Relaxed point defects in CrRh2Te4 (C2/m)

Each is one defect in a periodic cell, named by the atoms that it adds and removes. Nearby atoms may have rearranged, and its site needn't be the most stable one. Unless it was free, the lattice is the bulk crystal's, which may come from another functional.

One Cr vacancy (Cr9Rh20Te40, net moment 4.3 μB), relaxed in r2SCAN:
69
Lattice="3.0008 10.0922 6.0788 0 -20.1843 0 19.4306 20.1843 12.3736" pbc="T T T"
Cr 0 -16.191 0
Cr 0 -12.114 0
Cr 0 -8.071 0
Cr 0 -3.993 0
Rh 2.428 -16.146 1.61
Rh 2.422 -12.082 1.629
Rh 2.422 -8.102 1.629
Rh 2.428 -4.038 1.61
Rh 2.398 0 1.601
Te 2.931 -2.011 3.234
Te 2.931 2.011 3.234
Te 2.944 -14.115 3.255
Te 2.938 -10.092 3.29
Te 2.944 -6.07 3.255
Te 4.908 -8.104 5.914
Te 4.909 -4.052 5.891
Te 4.924 0 5.903
Te 4.909 4.052 5.891
Te 4.908 8.104 5.914
Cr 9.715 -8.083 6.187
Cr 9.715 -4.026 6.187
Cr 9.715 0 6.187
Cr 9.715 4.026 6.187
Cr 9.715 8.083 6.187
Te 7.794 -6.054 6.371
Te 7.795 -2.015 6.37
Te 7.795 2.015 6.37
Te 7.794 6.054 6.371
Te 7.786 10.092 6.369
Rh 12.128 -4.038 7.807
Rh 12.123 0 7.815
Rh 12.128 4.038 7.807
Rh 12.135 8.06 7.786
Rh 12.135 12.125 7.786
Te 9.766 -4.035 9.024
Te 9.764 0 9.036
Te 9.766 4.035 9.024
Te 9.763 8.074 9.016
Te 9.763 12.11 9.016
Te 12.668 -2.018 9.436
Te 12.668 2.018 9.436
Te 12.665 6.057 9.428
Te 12.668 10.092 9.417
Te 12.665 14.127 9.428
Rh 10.303 6.054 10.645
Rh 10.309 10.092 10.638
Rh 10.303 14.13 10.645
Rh 10.296 -2.033 10.667
Rh 10.296 2.033 10.667
Te 14.645 0 12.083
Te 14.638 4.038 12.082
Te 14.637 8.077 12.083
Te 14.637 12.107 12.083
Te 14.638 16.147 12.082
Te 17.524 1.988 12.538
Te 17.508 10.092 12.549
Te 17.524 18.196 12.538
Te 17.523 6.04 12.561
Te 17.523 14.144 12.561
Te 19.5 8.081 15.218
Te 19.5 12.104 15.218
Te 19.487 16.162 15.198
Te 19.493 20.184 15.162
Te 19.487 24.207 15.198
Rh 20.003 14.13 16.843
Rh 20.009 18.194 16.824
Rh 20.009 22.174 16.824
Rh 20.003 26.239 16.843
Rh 20.034 10.092 16.852
